Relaxed crystal structures

Ta3C (Immm), relaxed in r2SCAN:
{"group": "Immm", "cell": {"a": 3.038, "b": 4.571, "c": 8.758}, "sites": [["Ta", "2a", 0, 0, 0], ["Ta", "4i", 0, 0, 0.3312], ["C", "2d", 0.5, 0, 0.5]]}

Ta3C (P6322), relaxed in r2SCAN:
{"group": "P6_322", "cell": {"a": 5.28, "c": 5.022}, "sites": [["Ta", "6g", 0.3353, 0, 0], ["C", "2c", "1/3", "2/3", 0.25]]}

Ta3C (C2/m), relaxed in r2SCAN:
{"group": "C2/m", "cell": {"a": 5.223, "b": 3.153, "c": 14.565, "beta": 88.3}, "sites": [["Ta", "4i", 0.1676, 0, 0.0843], ["C", "4i", 0.4943, 0, 0.1696], ["Ta", "4i", 0.8194, 0, 0.2575], ["Ta", "4i", 0.2661, 0, 0.4224]]}

Ta3C (P21/m), relaxed in r2SCAN:
{"group": "P2_1/m", "cell": {"a": 4.943, "b": 3.174, "c": 15.336, "beta": 93.69}, "sites": [["Ta", "2e", 0.747, 0.25, 0.0221], ["C", "2e", 0.0016, 0.75, 0.0861], ["Ta", "2e", 0.2503, 0.25, 0.1546], ["Ta", "2e", 0.7427, 0.75, 0.1938], ["C", "2e", -0.01, 0.25, 0.2584], ["Ta", "2e", 0.2213, 0.75, 0.3332], ["Ta", "2e", 0.7032, 0.25, 0.3568], ["Ta", "2e", 0.2474, 0.25, 0.4953]]}

Ta3C (P21/m), relaxed in r2SCAN:
{"group": "P2_1/m", "cell": {"a": 4.917, "b": 3.137, "c": 77.349, "beta": 90.54}, "sites": [["Ta", "2e", 0.7472, 0.25, 0.0058], ["C", "2e", 0.0019, 0.75, 0.0174], ["Ta", "2e", 0.2566, 0.25, 0.029], ["Ta", "2e", 0.751, 0.75, 0.0406], ["C", "2e", 0.0058, 0.25, 0.0521], ["Ta", "2e", 0.2604, 0.75, 0.0638], ["Ta", "2e", 0.7548, 0.25, 0.0753], ["C", "2e", 0.0096, 0.75, 0.0869], ["Ta", "2e", 0.2641, 0.25, 0.0985], ["Ta", "2e", 0.7585, 0.75, 0.1101], ["C", "2e", 0.0132, 0.25, 0.1217], ["Ta", "2e", 0.2676, 0.75, 0.1333], ["Ta", "2e", 0.7619, 0.25, 0.1448], ["C", "2e", 0.0166, 0.75, 0.1564], ["Ta", "2e", 0.2707, 0.25, 0.1681], ["Ta", "2e", 0.7647, 0.75, 0.1795], ["C", "2e", 0.0193, 0.25, 0.1912], ["Ta", "2e", 0.2734, 0.75, 0.2029], ["Ta", "2e", 0.7668, 0.25, 0.2142], ["C", "2e", 0.0212, 0.75, 0.2259], ["Ta", "2e", 0.2745, 0.25, 0.2377], ["Ta", "2e", 0.7676, 0.75, 0.2489], ["C", "2e", 0.022, 0.25, 0.2607], ["Ta", "2e", 0.2738, 0.75, 0.2726], ["Ta", "2e", 0.7658, 0.25, 0.2835], ["C", "2e", 0.0211, 0.75, 0.2953], ["Ta", "2e", 0.2683, 0.25, 0.3081], ["Ta", "2e", 0.7565, 0.75, 0.3175], ["C", "2e", 1.0012, 0.25, 0.3296], ["Ta", "2e", 0.2254, 0.75, 0.3438], ["Ta", "2e", 0.7035, 0.25, 0.3499], ["Ta", "2e", 0.2294, 0.25, 0.3775], ["Ta", "2e", 0.7309, 0.75, 0.3786], ["Ta", "2e", 0.2368, 0.75, 0.4084], ["Ta", "2e", 0.7371, 0.25, 0.4083], ["Ta", "2e", 0.2428, 0.25, 0.4389], ["Ta", "2e", 0.743, 0.75, 0.4389], ["Ta", "2e", 0.2468, 0.75, 0.4695], ["Ta", "2e", 0.7468, 0.25, 0.4695], ["Ta", "2e", 0.2502, 0.25, 0.5001]]}

Ta3C (C2/m), relaxed in r2SCAN:
{"group": "C2/m", "cell": {"a": 11.214, "b": 3.132, "c": 68.381, "beta": 96.45}, "sites": [["Ta", "4i", 0.6352, 0, 0.003], ["C", "4i", 0.8192, 0, 0.0174], ["Ta", "4i", 0.0032, 0, 0.0317], ["Ta", "4i", 0.2736, 0, 0.0378], ["C", "4i", 0.4576, 0, 0.0521], ["Ta", "4i", 0.6416, 0, 0.0665], ["Ta", "4i", 0.9121, 0, 0.0725], ["C", "4i", 0.096, 0, 0.0869], ["Ta", "4i", 0.28, 0, 0.1012], ["Ta", "4i", 0.5505, 0, 0.1073], ["C", "4i", 0.7345, 0, 0.1216], ["Ta", "4i", 0.9185, 0, 0.136], ["Ta", "4i", 0.189, 0, 0.142], ["C", "4i", 0.3729, 0, 0.1563], ["Ta", "4i", 0.5569, 0, 0.1707], ["Ta", "4i", 0.8275, 0, 0.1768], ["C", "4i", 0.0113, 0, 0.1911], ["Ta", "4i", 0.1953, 0, 0.2054], ["Ta", "4i", 0.4659, 0, 0.2115], ["C", "4i", 0.6498, 0, 0.2258], ["Ta", "4i", 0.8336, 0, 0.24], ["Ta", "4i", 0.1046, 0, 0.2463], ["C", "4i", 0.2884, 0, 0.2606], ["Ta", "4i", 0.4723, 0, 0.2746], ["Ta", "4i", 0.744, 0, 0.2812], ["C", "4i", 0.9277, 0, 0.295], ["Ta", "4i", 0.1106, 0, 0.3093], ["Ta", "4i", 0.3871, 0, 0.316], ["C", "4i", 0.5667, 0, 0.3295], ["Ta", "4i", 0.7522, 0, 0.3411], ["Ta", "4i", 0.0349, 0, 0.3513], ["Ta", "4i", 0.3559, 0, 0.3708], ["Ta", "4i", 0.6619, 0, 0.3845], ["Ta", "4i", 0.9756, 0, 0.4001], ["Ta", "4i", 0.2854, 0, 0.4156], ["Ta", "4i", 0.5973, 0, 0.4308], ["Ta", "4i", 0.9095, 0, 0.4463], ["Ta", "4i", 0.221, 0, 0.4616], ["Ta", "4i", 0.5325, 0, 0.477], ["Ta", "4i", 0.8442, 0, 0.4923]]}

Ta3C (C2/m), no spin, relaxed in r2SCAN:
{"group": "C2/m", "cell": {"a": 5.267, "b": 3.131, "c": 145.358, "beta": 89.54}, "sites": [["Ta", "4i", 0.1686, 0, 0.0084], ["C", "4i", 0.5011, 0, 0.0171], ["Ta", "4i", 0.8336, 0, 0.0258], ["Ta", "4i", 0.1708, 0, 0.0426], ["C", "4i", 0.5033, 0, 0.0512], ["Ta", "4i", 0.8358, 0, 0.0599], ["Ta", "4i", 0.1728, 0, 0.0767], ["C", "4i", 0.5053, 0, 0.0854], ["Ta", "4i", 0.8379, 0, 0.0941], ["Ta", "4i", 0.1747, 0, 0.1109], ["C", "4i", 0.5072, 0, 0.1196], ["Ta", "4i", 0.8398, 0, 0.1282], ["Ta", "4i", 0.1765, 0, 0.145], ["C", "4i", 0.509, 0, 0.1537], ["Ta", "4i", 0.8416, 0, 0.1624], ["Ta", "4i", 0.1782, 0, 0.1792], ["C", "4i", 0.5107, 0, 0.1879], ["Ta", "4i", 0.8432, 0, 0.1965], ["Ta", "4i", 0.1801, 0, 0.2133], ["C", "4i", 0.5126, 0, 0.222], ["Ta", "4i", 0.845, 0, 0.2307], ["Ta", "4i", 0.1823, 0, 0.2475], ["C", "4i", 0.5147, 0, 0.2562], ["Ta", "4i", 0.847, 0, 0.2649], ["Ta", "4i", 0.1851, 0, 0.2817], ["C", "4i", 0.5172, 0, 0.2903], ["Ta", "4i", 0.8495, 0, 0.299], ["Ta", "4i", 0.1892, 0, 0.3159], ["C", "4i", 0.5204, 0, 0.3244], ["Ta", "4i", 0.8505, 0, 0.3332], ["Ta", "4i", 0.304, 0, 0.3498], ["Ta", "4i", 0.7866, 0, 0.3655], ["Ta", "4i", 0.2787, 0, 0.3813], ["Ta", "4i", 0.7739, 0, 0.3971], ["Ta", "4i", 0.2703, 0, 0.413], ["Ta", "4i", 0.7668, 0, 0.4288], ["Ta", "4i", 0.2638, 0, 0.4446], ["Ta", "4i", 0.7599, 0, 0.4604], ["Ta", "4i", 0.2561, 0, 0.4763], ["Ta", "4i", 0.752, 0, 0.4921]]}

Ta3C (P-1), relaxed in r2SCAN:
{"group": "P-1", "cell": {"a": 4.911, "b": 5.416, "c": 27.063, "alpha": 93.42, "beta": 90.99, "gamma": 90.65}, "sites": [["Ta", "2i", 0.2051, 0.4705, 0.366], ["Ta", "2i", 0.238, 0.9962, 0.3113], ["Ta", "2i", 0.236, 0.3562, 0.7968], ["Ta", "2i", 0.2382, 0.8736, 0.8553], ["Ta", "2i", 0.2406, 0.9284, 0.412], ["Ta", "2i", 0.2411, 0.3901, 0.9131], ["Ta", "2i", 0.2401, 0.8411, 0.7386], ["Ta", "2i", 0.2444, 0.9066, 0.9707], ["Ta", "2i", 0.2448, 0.3922, 0.4636], ["Ta", "2i", 0.2481, 0.423, 0.0282], ["Ta", "2i", 0.2515, 0.9395, 0.0856], ["Ta", "2i", 0.2556, 0.4854, 0.2572], ["Ta", "2i", 0.2525, 0.8685, 0.5125], ["Ta", "2i", 0.2545, 0.4557, 0.143], ["Ta", "2i", 0.256, 0.9706, 0.2], ["Ta", "2i", 0.2576, 0.3415, 0.5653], ["Ta", "2i", 0.2617, 0.3233, 0.6778], ["Ta", "2i", 0.2723, 0.816, 0.6211], ["C", "2i", 0.4901, 0.2103, 0.8562], ["C", "2i", 0.4892, 0.6941, 0.7988], ["C", "2i", 0.4915, 0.1819, 0.7417], ["C", "2i", 0.4943, 0.7256, 0.9137], ["C", "2i", 0.4981, 0.2419, 0.9712], ["C", "2i", 0.5033, 0.3271, 0.3153]]}
